Relaxed structures from a DFT study of these cases:
- Os (P63/mmc)
- pseudomorphic Os on bare TaC(100)

They can include metastable forms and reference structures, such as a clean host or a free molecule. Learned potentials proposed many of the starting structures, and made any amorphous part.

Whole layers (C8OsTa8, net moment 0.7 μB), relaxed in r2SCAN+rVV10 with the first 4 atoms held:
17
Lattice="2.6203 -1.7468 0 1.7468 2.6203 0 0 0 37.6" pbc="T T F"
Ta 0 0 2
C 2.184 0.437 2
C 0 0 4.227
Ta 2.184 0.437 4.227
Ta 0 0 6.426
C 2.184 0.437 6.458
C 0 0 8.647
Ta 2.184 0.437 8.705
Ta 0 0 10.898
C 2.184 0.437 10.889
Ta 2.184 0.437 13.079
C 0 0 13.151
C 2.184 0.437 15.36
Ta 0 0 15.459
C 0 0 17.561
Ta 2.184 0.437 17.99
Os 2.184 0.437 20.307

Whole layers (C8OsTa8), relaxed in r2SCAN+rVV10 with the first 4 atoms held:
17
Lattice="2.6203 -1.7468 0 1.7468 2.6203 0 0 0 37.6" pbc="T T F"
Ta 0 0 2
C 2.184 0.437 2
C 0 0 4.227
Ta 2.184 0.437 4.227
Ta 0 0 6.428
C 2.184 0.437 6.457
C 0 0 8.645
Ta 2.184 0.436 8.703
Ta 0.001 0 10.892
C 2.184 0.436 10.888
C 0.001 -0.001 13.13
Ta 2.184 0.436 13.068
Ta 0.001 -0.001 15.355
C 2.185 0.436 15.353
C 0.002 -0.001 17.45
Ta 2.185 0.436 17.62
Os 0.002 -0.002 19.362

Whole layers (C8OsTa8), relaxed in PBEsol with the first 4 atoms held:
17
Lattice="2.6203 -1.7468 0 1.7468 2.6203 0 0 0 37.6" pbc="T T F"
Ta 0 0 2
C 2.184 0.437 2
C 0 0 4.227
Ta 2.184 0.437 4.227
Ta 0 0 6.42
C 2.184 0.437 6.443
C 0 0 8.627
Ta 2.184 0.437 8.675
Ta 0 0 10.86
C 2.184 0.437 10.858
Ta 2.184 0.437 13.037
C 0 0 13.086
Ta 0 0 15.292
C 2.184 0.437 15.302
C 0 0 17.401
Ta 2.184 0.437 17.535
Os 0 0 19.299

Whole layers (C8OsTa8), relaxed in rev-vdW-DF2 with the first 4 atoms held:
17
Lattice="2.6203 -1.7468 0 1.7468 2.6203 0 0 0 37.6" pbc="T T F"
Ta 0 0 2
C 2.184 0.437 2
C 0 0 4.227
Ta 2.184 0.437 4.227
Ta 0 0 6.435
C 2.184 0.437 6.463
C 0 0 8.659
Ta 2.184 0.437 8.712
Ta 0 0 10.911
C 2.184 0.437 10.906
Ta 2.184 0.437 13.096
C 0 0 13.154
Ta 0 0 15.374
C 2.184 0.437 15.382
C 0 0 17.495
Ta 2.184 0.437 17.641
Os 0 0 19.416

Whole layers (C8OsTa8), relaxed in RPBE with the first 4 atoms held:
17
Lattice="2.6203 -1.7468 0 1.7468 2.6203 0 0 0 37.6" pbc="T T F"
Ta 0 0 2
C 2.184 0.437 2
C 0 0 4.227
Ta 2.184 0.437 4.227
Ta 0 0 6.456
C 2.184 0.437 6.489
C 0 0 8.702
Ta 2.184 0.437 8.76
Ta 0 0 10.979
C 2.184 0.437 10.972
C 0 0 13.244
Ta 2.184 0.437 13.179
Ta 0 0 15.489
C 2.184 0.437 15.49
C 0 0 17.626
Ta 2.184 0.437 17.772
Os 0 0 19.56

Whole layers (C8Os2Ta8, net moment 1.3 μB), relaxed in r2SCAN+rVV10 with the first 4 atoms held:
18
Lattice="2.6203 -1.7468 0 1.7468 2.6203 0 0 0 37.6" pbc="T T F"
Ta 0 0 2
C 2.184 0.437 2
C 0 0 4.227
Ta 2.184 0.437 4.227
Ta 0 0 6.439
C 2.184 0.437 6.453
C 0 0 8.656
Ta 2.184 0.437 8.69
Ta 0 0 10.897
C 2.184 0.437 10.893
C 0 0 13.122
Ta 2.184 0.437 13.092
Ta 0 0 15.313
C 2.184 0.437 15.355
C 0 0 17.514
Ta 2.184 0.437 17.523
Os 0 0 19.538
Os 2.184 0.437 20.858

Whole layers (C8Os2Ta8, net moment 0.3 μB), relaxed in r2SCAN+rVV10 with the first 4 atoms held:
18
Lattice="2.6203 -1.7468 0 1.7468 2.6203 0 0 0 37.6" pbc="T T F"
Ta 0 0 2
C 2.184 0.437 2
C 0 0 4.227
Ta 2.184 0.437 4.227
Ta 0 0 6.461
C 2.184 0.437 6.452
C 0 0 8.666
Ta 2.184 0.437 8.698
Ta 0 0 10.891
C 2.184 0.437 10.921
C 0 0 13.129
Ta 2.184 0.436 13.141
Ta 2.62 -1.747 15.356
C 2.183 0.437 15.39
C 0 0 17.608
Ta 2.183 0.437 17.587
Os 2.211 0.418 20.38
Os 0.03 -0.02 21.472

Whole layers (C8Os2Ta8, net moment 0.6 μB), relaxed in PBEsol with the first 4 atoms held:
18
Lattice="2.6203 -1.7468 0 1.7468 2.6203 0 0 0 37.6" pbc="T T F"
Ta 0 0 2
C 2.184 0.437 2
C 0 0 4.227
Ta 2.184 0.437 4.227
Ta 0 0 6.428
C 2.184 0.437 6.44
C 0 0 8.636
Ta 2.184 0.437 8.665
Ta 0 0 10.865
C 2.184 0.437 10.861
C 0 0 13.081
Ta 2.184 0.437 13.056
Ta 0 0 15.264
C 2.184 0.437 15.303
C 0 0 17.457
Ta 2.184 0.437 17.459
Os 0 0 19.464
Os 2.184 0.437 20.775

Whole layers (C8Os2Ta8, net moment 0.6 μB), relaxed in rev-vdW-DF2 with the first 4 atoms held:
18
Lattice="2.6203 -1.7468 0 1.7468 2.6203 0 0 0 37.6" pbc="T T F"
Ta 0 0 2
C 2.184 0.437 2
C 0 0 4.227
Ta 2.184 0.437 4.227
Ta 0 0 6.448
C 2.184 0.437 6.46
C 0 0 8.672
Ta 2.184 0.437 8.702
Ta 0 0 10.918
C 2.184 0.437 10.915
C 0 0 13.149
Ta 2.184 0.437 13.125
Ta 0 0 15.347
C 2.184 0.437 15.391
C 0 0 17.562
Ta 2.184 0.437 17.56
Os 0 0 19.588
Os 2.184 0.437 20.938

Whole layers (C8Os2Ta8, net moment 0.8 μB), relaxed in RPBE with the first 4 atoms held:
18
Lattice="2.6203 -1.7468 0 1.7468 2.6203 0 0 0 37.6" pbc="T T F"
Ta 0 0 2
C 2.184 0.437 2
C 0 0 4.227
Ta 2.184 0.437 4.227
Ta 0 0 6.479
C 2.184 0.437 6.486
C 0 0 8.723
Ta 2.184 0.437 8.752
Ta 0 0 10.987
C 2.184 0.437 10.992
C 0 0 13.242
Ta 2.184 0.437 13.228
Ta 0 0 15.466
C 2.184 0.437 15.512
C 0 0 17.715
Ta 2.184 0.437 17.695
Os 0 0 19.762
Os 2.184 0.437 21.147

Whole layers (C8Os3Ta8, net moment 0.7 μB), relaxed in r2SCAN+rVV10 with the first 4 atoms held:
19
Lattice="2.6203 -1.7468 0 1.7468 2.6203 0 0 0 37.6" pbc="T T F"
Ta 0 0 2
C 2.184 0.437 2
C 0 0 4.227
Ta 2.184 0.437 4.227
Ta 0 0 6.427
C 2.184 0.437 6.456
C 0 0 8.646
Ta 2.184 0.437 8.697
Ta 0 0 10.897
C 2.184 0.437 10.881
C 0 0 13.126
Ta 2.184 0.437 13.061
Ta 0 0 15.33
C 2.184 0.437 15.359
C 0 0 17.457
Ta 2.184 0.437 17.582
Os 0.002 0.001 19.465
Os 2.183 0.436 21.117
Os 1.747 2.62 22.247

Whole layers (C8Os3Ta8), relaxed in PBEsol with the first 4 atoms held:
19
Lattice="2.6203 -1.7468 0 1.7468 2.6203 0 0 0 37.6" pbc="T T F"
Ta 0 0 2
C 2.184 0.437 2
C 0 0 4.227
Ta 2.184 0.437 4.227
Ta 0 0 6.42
C 2.184 0.437 6.442
C 0 0 8.628
Ta 2.184 0.437 8.671
Ta 0 0 10.864
C 2.184 0.437 10.855
Ta 2.184 0.436 13.034
C 0 0 13.083
Ta 0 0 15.281
C 2.184 0.436 15.309
C 0.001 0 17.413
Ta 2.184 0.436 17.506
Os 0.001 0 19.405
Os 2.184 0.436 21.046
Os 0.001 0 22.179

Whole layers (C8Os3Ta8), relaxed in rev-vdW-DF2 with the first 4 atoms held:
19
Lattice="2.6203 -1.7468 0 1.7468 2.6203 0 0 0 37.6" pbc="T T F"
Ta 0 0 2
C 2.184 0.437 2
C 0 0 4.227
Ta 2.184 0.437 4.227
Ta 0 0 6.437
C 2.184 0.437 6.462
C 0 0 8.661
Ta 2.184 0.437 8.707
Ta 0 0 10.915
C 2.184 0.437 10.904
Ta 2.184 0.437 13.095
C 0 0 13.151
Ta 0 0 15.361
C 2.184 0.437 15.392
C 0 0 17.506
Ta 2.184 0.437 17.611
Os 0.001 0 19.515
Os 2.184 0.437 21.189
Os 0 0 22.355

Whole layers (C8Os3Ta8), relaxed in RPBE with the first 4 atoms held:
19
Lattice="2.6203 -1.7468 0 1.7468 2.6203 0 0 0 37.6" pbc="T T F"
Ta 0 0 2
C 2.184 0.437 2
C 0 0 4.227
Ta 2.184 0.437 4.227
Ta 0 0 6.46
C 2.184 0.437 6.488
C 0 0 8.707
Ta 2.184 0.437 8.756
Ta 0.001 0 10.984
C 2.184 0.437 10.972
C 0.001 0 13.241
Ta 2.184 0.437 13.182
Ta 0.001 0 15.472
C 2.184 0.437 15.503
C 0.001 0 17.642
Ta 2.185 0.437 17.743
Os 0.002 0 19.663
Os 2.185 0.437 21.371
Os 0.001 0 22.566
